Relaxed point defects in HgCuAlTe3 (C222)

Each is one defect in a periodic cell, named by the atoms that it adds and removes. Nearby atoms may have rearranged, and its site needn't be the most stable one. Unless it was free, the lattice is the bulk crystal's, which may come from another functional.

One interstitial H atom (Al8Cu8HHg8Te24, charge +1), loosely relaxed in r2SCAN+rVV10:
49
Lattice="9.3436 -3.065 -6.1585 9.3436 -3.065 6.1585 -9.3436 -9.1951 0" pbc="T T T"
Hg -0.031 -12.224 -6.105
Te 1.754 -10.628 -4.683
Te 4.643 -7.648 -4.697
Te 7.508 -4.629 -4.689
Al 3.113 -12.23 -3.105
Al 6.104 -9.15 -3.078
Al 3.164 -6.107 -3.133
Al 6.111 -3.059 -3.098
Hg -0.071 -9.193 -3.049
Hg 9.249 -6.051 -3.009
Te 7.521 -13.768 -1.531
Te -1.792 -10.747 -1.481
Te 4.651 -10.741 -1.538
Te -4.697 -7.664 -1.509
Te 1.808 -7.726 -1.549
Te 7.542 -7.654 -1.486
Te 13.983 -7.661 -1.525
Te 4.638 -4.608 -1.523
Te 11.099 -4.6 -1.495
Te 1.741 -1.521 -1.498
Hg 0.196 -5.9 -0.274
Cu 3.168 -3.097 -0.063
Cu 6.065 -12.281 -0.039
Cu -3.291 -9.263 -0.039
Cu 3.261 -9.198 -0.023
Cu 15.407 -9.181 -0.015
Cu 6.059 -6.153 -0.041
Cu -6.117 -6.113 -0.035
Cu 12.576 -6.111 -0.037
Hg 9.334 -9.176 0.099
Hg 9.356 -3.072 0.119
Te 7.517 -10.803 1.463
Te 1.783 -10.63 1.492
H -3.034 -8.883 1.477
Te 4.652 -7.664 1.482
Te -1.717 -7.584 1.467
Te 11.111 -7.556 1.49
Te 7.506 -4.668 1.455
Te 13.981 -4.586 1.477
Te 1.746 -4.496 1.548
Te 4.585 -1.575 1.48
Al 6.135 -9.225 3.043
Al 3.156 -12.249 3.056
Al 3.164 -6.137 3.056
Hg 9.307 -6.084 3.103
Al 6.143 -3.094 3.053
Hg 0 -9.195 3.155
Te 7.493 -7.615 4.635
Te 1.759 -7.65 4.677

One interstitial H atom (Al20Cu20HHg20Te60, charge -1), relaxed in r2SCAN+rVV10:
121
Lattice="9.3436 3.065 12.3171 -9.3436 3.065 12.3171 0 -12.2601 12.3171" pbc="T T T"
Hg 0.015 0.003 0.029
Hg 0.003 -3.064 3.092
Te 1.79 -1.567 4.686
Hg -0.003 -0.002 6.183
Te 1.798 -4.558 7.677
Te -1.784 -1.569 7.691
Te -4.68 1.509 7.714
Te 1.796 1.563 7.671
Al 3.202 -0.005 9.249
Hg 0.01 -9.151 9.275
Hg 0.003 -3.08 9.276
Al -3.182 -0.007 9.287
Te -4.671 -1.551 10.844
Te 1.789 -1.55 10.843
Te 4.692 1.534 10.816
Te 1.787 -7.655 10.861
Te -1.779 -4.578 10.866
Te -1.768 1.564 10.852
Cu -3.232 -3.077 12.347
Cu 3.26 -3.032 12.334
Cu -6.099 -0.022 12.341
Cu 6.118 0.003 12.323
Cu -3.233 3.053 12.342
Hg 0.034 -6.077 12.426
Hg 0.006 0.002 12.382
Cu 3.27 3.046 12.35
Te 1.799 -10.689 13.834
Te -1.713 -7.795 13.759
Te -4.738 -4.584 13.787
Te -1.774 -1.587 13.841
Te 4.685 -1.509 13.841
Te -4.675 1.524 13.832
Te 7.564 1.504 13.832
Te 1.788 1.583 13.846
Te 1.811 -4.501 13.875
Al -3.578 -6.557 15.167
Al 3.196 -6.122 15.419
Al -6.162 -3.074 15.417
Al 6.16 -3.044 15.424
Al -3.173 -0.006 15.399
Al 3.182 0.01 15.418
Al -6.152 3.062 15.412
Al 6.173 3.077 15.424
Hg 0.04 -9.181 15.454
Hg -0.084 -3.147 15.542
Hg 0.103 3.161 15.537
Te -1.966 -4.733 16.806
Te -1.782 -10.676 17.024
Te 1.786 -7.654 17.032
Te 4.684 -4.591 17.003
Te 1.772 -1.572 16.996
Te -4.665 -1.538 16.983
Te 7.565 -1.488 17.016
Te 4.679 1.544 16.997
Te -1.763 1.57 16.972
Te -4.655 -7.666 17.297
Hg -0.114 -6.023 18.383
Cu -3.203 -3.15 18.381
Cu 3.23 3.178 18.381
Cu 3.245 -9.183 18.491
Cu 6.11 -6.128 18.506
Hg -9.33 -3.072 18.499
Cu 3.236 -3.062 18.492
Cu -6.089 -0.003 18.485
Hg 0.004 0.011 18.52
Cu 6.103 0.01 18.5
Cu -3.233 3.048 18.462
Cu -6.148 -6.079 18.633
Cu -3.153 -9.237 18.654
Te -1.811 -1.597 19.927
Te 1.799 1.651 19.916
Te -1.755 4.558 19.921
Te 4.669 -7.655 19.999
Te -4.641 -4.56 20.025
Te 1.767 -4.59 19.956
Te 7.55 -4.614 20.002
Te 4.664 -1.523 19.991
Te -4.658 1.53 19.98
Te -1.709 -7.675 20.06
Al 6.181 -9.223 21.521
Hg -0.03 -3.096 21.518
Al -3.17 -0.015 21.545
Al 3.174 0.065 21.512
Al -6.153 -9.188 21.597
Hg 0.064 -9.192 21.626
Al -3.175 -6.127 21.595
Al 3.182 -6.116 21.58
Al 6.143 -3.054 21.591
Al -6.139 -3.044 21.593
Hg 0 3.082 21.554
Te 1.737 -1.508 23.043
Te 7.586 -7.677 23.098
Te -1.783 1.565 23.136
Te -4.664 -7.658 23.174
Te 1.818 -7.676 23.208
Te -1.774 -4.561 23.178
Te 4.659 -4.587 23.17
Te -4.656 -1.506 23.165
Te 1.792 4.551 23.173
Cu 6.154 -6.181 24.562
Cu -6.101 -6.112 24.646
Cu 3.157 -2.983 24.551
Hg -0.004 -0.01 24.645
Hg -0.027 -6.164 24.707
Cu -3.229 -3.051 24.653
Te 4.74 -7.676 26.119
Te 1.71 -4.455 26.073
Te 1.775 1.556 26.15
Te -1.787 -7.734 26.193
Te -4.666 -4.586 26.15
Te -1.79 -1.549 26.163
H 4.672 -4.591 26.638
Al 3.578 -5.693 27.489
Al -3.181 -6.121 27.733
Hg -0.032 -3.073 27.769
Te 1.978 -7.506 29.124
Te -4.676 -7.656 29.309
Te 1.798 -1.581 29.338
Te -1.781 -4.587 29.356
Hg 0.116 -6.226 30.698
Te 1.748 -4.582 32.351
